Relaxed structures: bilayer YCl3

The layers stand free in vacuum.

One layer alone (6 Cl and 2 Y atoms), relaxed in r2SCAN+rVV10:
8
Lattice="6.8426 -0.0049 0 -3.4059 5.9348 0 0 0 25.92" pbc="T T F"
Cl 5.026 1.142 14.463
Cl 1.604 2.768 14.458
Cl -1.508 4.929 14.463
Y 2.845 0.969 15.942
Y -0.574 2.95 15.942
Cl 0.669 1.154 17.429
Cl 4.087 2.772 17.42
Cl 0.373 4.924 17.42
